Relaxed structures from a DFT study of these cases:
- interstitial P in Ir (Fm-3m)
- a neutral Ir vacancy in Ir (Fm-3m)
- P trapped at a vacancy in Ir (Fm-3m)
- P migration by the interstitial mechanism in Ir (Fm-3m)

They can include metastable forms, forms that only their symmetry keeps from distorting, and reference structures, such as a clean host or a free molecule. Many lattices were held, and may come from another functional. Learned potentials proposed many of the starting structures, and made any amorphous part.

A supercell (108 Ir and 1 P atoms), relaxed in r2SCAN:
109
Lattice="0 -11.5584 0 -11.5584 0 0 0 0 -11.5584" pbc="T T T"
Ir -3.853 -3.853 -11.554
P -9.632 -9.633 -9.632
Ir -7.457 -9.633 -9.632
Ir -3.853 -9.633 -9.632
Ir -0.248 -9.633 -9.632
Ir -5.749 -7.673 -9.632
Ir -1.956 -7.673 -9.632
Ir -9.632 -7.458 -9.632
Ir -3.853 -5.776 -9.632
Ir -7.672 -5.75 -9.632
Ir -0.033 -5.75 -9.632
Ir -9.632 -3.854 -9.632
Ir -5.775 -3.854 -9.632
Ir -1.931 -3.854 -9.632
Ir -7.672 -1.957 -9.632
Ir -0.033 -1.957 -9.632
Ir -3.853 -1.932 -9.632
Ir -9.632 -0.249 -9.632
Ir -5.749 -0.034 -9.632
Ir -1.956 -0.034 -9.632
Ir -5.749 -9.633 -7.672
Ir -1.956 -9.633 -7.672
Ir -7.684 -7.684 -7.684
Ir -3.853 -7.696 -7.695
Ir -0.022 -7.684 -7.684
Ir -5.77 -5.771 -7.702
Ir -1.935 -5.771 -7.702
Ir -9.632 -5.75 -7.672
Ir -7.695 -3.853 -7.695
Ir -3.853 -3.854 -7.709
Ir -0.01 -3.853 -7.695
Ir -9.632 -1.957 -7.672
Ir -5.77 -1.936 -7.702
Ir -1.935 -1.936 -7.702
Ir -7.684 -0.023 -7.684
Ir -3.853 -0.011 -7.695
Ir -0.022 -0.023 -7.683
Ir -9.632 -9.633 -7.457
Ir -3.853 -9.633 -5.775
Ir -5.77 -7.702 -5.77
Ir -1.935 -7.702 -5.771
Ir -7.702 -5.771 -5.771
Ir -3.853 -5.776 -5.775
Ir -0.004 -5.771 -5.771
Ir -9.632 -3.854 -5.775
Ir -5.775 -3.853 -5.775
Ir -1.93 -3.853 -5.775
Ir -7.702 -1.936 -5.77
Ir -3.853 -1.931 -5.775
Ir -0.004 -1.936 -5.77
Ir -5.771 -0.005 -5.771
Ir -1.935 -0.005 -5.771
Ir -7.672 -9.633 -5.749
Ir -0.033 -9.633 -5.749
Ir -9.632 -7.673 -5.749
Ir -9.632 -0.034 -5.749
Ir -3.853 -11.555 -3.853
Ir -9.632 -9.633 -3.853
Ir -5.775 -9.633 -3.853
Ir -1.931 -9.633 -3.853
Ir -7.695 -7.696 -3.853
Ir -3.853 -7.71 -3.853
Ir -0.011 -7.696 -3.853
Ir -9.632 -5.776 -3.853
Ir -5.775 -5.776 -3.853
Ir -1.93 -5.776 -3.853
Ir -11.554 -3.853 -3.853
Ir -7.709 -3.854 -3.853
Ir -3.853 -3.853 -3.853
Ir -9.632 -1.932 -3.853
Ir -5.775 -1.931 -3.853
Ir -1.93 -1.931 -3.853
Ir -7.695 -0.011 -3.853
Ir -0.011 -0.011 -3.853
Ir -7.672 -9.633 -1.956
Ir -0.033 -9.633 -1.956
Ir -9.632 -7.673 -1.956
Ir -9.632 -0.034 -1.956
Ir -3.853 -9.633 -1.931
Ir -5.77 -7.703 -1.935
Ir -1.935 -7.702 -1.935
Ir -7.702 -5.771 -1.935
Ir -3.853 -5.776 -1.93
Ir -0.004 -5.771 -1.935
Ir -9.632 -3.854 -1.931
Ir -5.775 -3.853 -1.93
Ir -1.93 -3.853 -1.93
Ir -7.702 -1.936 -1.935
Ir -3.853 -1.931 -1.93
Ir -0.004 -1.936 -1.935
Ir -5.77 -0.004 -1.935
Ir -1.935 -0.005 -1.935
Ir -9.632 -9.633 -0.248
Ir -5.749 -9.633 -0.033
Ir -1.956 -9.633 -0.033
Ir -7.684 -7.684 -0.022
Ir -3.853 -7.696 -0.01
Ir -0.022 -7.684 -0.022
Ir -5.771 -5.771 -0.004
Ir -1.935 -5.771 -0.004
Ir -9.632 -5.75 -0.033
Ir -7.695 -3.853 -0.011
Ir -0.01 -3.853 -0.01
Ir -9.632 -1.957 -0.033
Ir -5.77 -1.936 -0.004
Ir -1.935 -1.936 -0.004
Ir -7.683 -0.023 -0.022
Ir -3.853 -0.011 -0.011
Ir -0.022 -0.023 -0.022

A supercell (107 Ir and 1 P atoms), relaxed in r2SCAN:
108
Lattice="0 -11.5584 0 -11.5584 0 0 0 0 -11.5584" pbc="T T T"
Ir -11.557 -9.637 -9.632
Ir -7.708 -9.632 -9.635
Ir -3.852 -9.631 -9.634
Ir -9.63 -7.704 -9.629
Ir -5.779 -7.708 -9.631
Ir -1.93 -7.701 -9.629
Ir -7.704 -5.781 -9.629
Ir -3.853 -5.78 -9.628
Ir 0 -5.781 -9.632
Ir -9.629 -3.855 -9.63
Ir -5.779 -3.853 -9.628
Ir -1.928 -3.854 -9.63
Ir -11.554 -1.936 -9.636
Ir -7.705 -1.929 -9.63
Ir -3.851 -1.928 -9.63
Ir -9.639 -0.021 -9.641
Ir -5.779 -0.001 -9.632
Ir -1.91 -0.018 -9.648
Ir -9.635 -9.631 -7.708
Ir -5.779 -9.631 -7.708
Ir -1.924 -9.632 -7.707
Ir -7.705 -7.707 -7.705
Ir -3.853 -7.707 -7.705
Ir 0 -7.692 -7.692
Ir -9.628 -5.781 -7.705
Ir -5.779 -5.781 -7.706
Ir -1.929 -5.78 -7.704
Ir -7.704 -3.853 -7.705
Ir -3.853 -3.852 -7.705
Ir 0 -3.856 -7.703
Ir -9.629 -1.929 -7.706
Ir -5.778 -1.929 -7.704
Ir -1.928 -1.927 -7.707
Ir -11.557 -0.011 -7.716
Ir -7.701 0 -7.702
Ir -3.856 0.001 -7.702
Ir -5.78 -11.555 -5.779
Ir -7.708 -9.63 -5.779
Ir -3.85 -9.631 -5.779
Ir 0.001 -9.635 -5.779
Ir -9.63 -7.708 -5.779
Ir -5.779 -7.707 -5.779
Ir -1.928 -7.709 -5.779
Ir -7.705 -5.782 -5.779
Ir -3.852 -5.781 -5.779
Ir 0 -5.767 -5.779
Ir -9.627 -3.855 -5.779
Ir -5.778 -3.854 -5.779
Ir -1.93 -3.852 -5.779
Ir -7.703 -1.93 -5.779
Ir -3.853 -1.928 -5.779
Ir 0.001 -1.926 -5.779
Ir -9.631 -0.001 -5.779
Ir -1.926 -0.001 -5.779
Ir -3.856 -11.557 -3.856
Ir -9.635 -9.631 -3.851
Ir -5.779 -9.631 -3.851
Ir -1.924 -9.632 -3.851
Ir -7.705 -7.707 -3.853
Ir -3.853 -7.707 -3.854
Ir 0 -7.692 -3.867
Ir -9.628 -5.781 -3.853
Ir -5.779 -5.781 -3.853
Ir -1.929 -5.78 -3.854
Ir -7.704 -3.853 -3.854
Ir -3.853 -3.852 -3.854
Ir 0.001 -3.856 -3.856
Ir -9.629 -1.929 -3.853
Ir -5.778 -1.929 -3.855
Ir -1.928 -1.927 -3.851
Ir -7.701 0.001 -3.857
Ir -11.556 -0.011 -3.843
Ir -11.557 -9.637 -1.927
Ir -7.708 -9.632 -1.924
Ir -3.852 -9.631 -1.924
Ir -9.63 -7.704 -1.929
Ir -5.779 -7.708 -1.928
Ir -1.93 -7.701 -1.93
Ir -7.704 -5.781 -1.93
Ir -3.853 -5.78 -1.93
Ir 0 -5.781 -1.927
Ir -9.629 -3.855 -1.929
Ir -5.779 -3.853 -1.931
Ir -1.928 -3.854 -1.929
Ir -11.554 -1.936 -1.923
Ir -7.705 -1.929 -1.929
Ir -3.851 -1.928 -1.929
Ir -9.639 -0.021 -1.918
Ir -5.779 -0.001 -1.927
Ir -1.909 -0.018 -1.91
P -0.053 -11.171 -0.001
Ir -9.636 -9.645 0
Ir -5.78 -9.635 0
Ir -1.935 -9.627 0
Ir -11.557 -7.694 0
Ir -7.695 -7.696 0
Ir -3.87 -7.688 0
Ir -9.631 -5.782 0
Ir -5.782 -5.766 0
Ir -1.926 -5.78 0
Ir -7.702 -3.857 0
Ir -3.855 -3.856 0
Ir -11.557 -3.84 0
Ir -9.635 -1.936 0
Ir -5.778 -1.926 0
Ir -1.92 -1.936 0
Ir -7.716 -0.011 0
Ir -3.845 -0.011 0
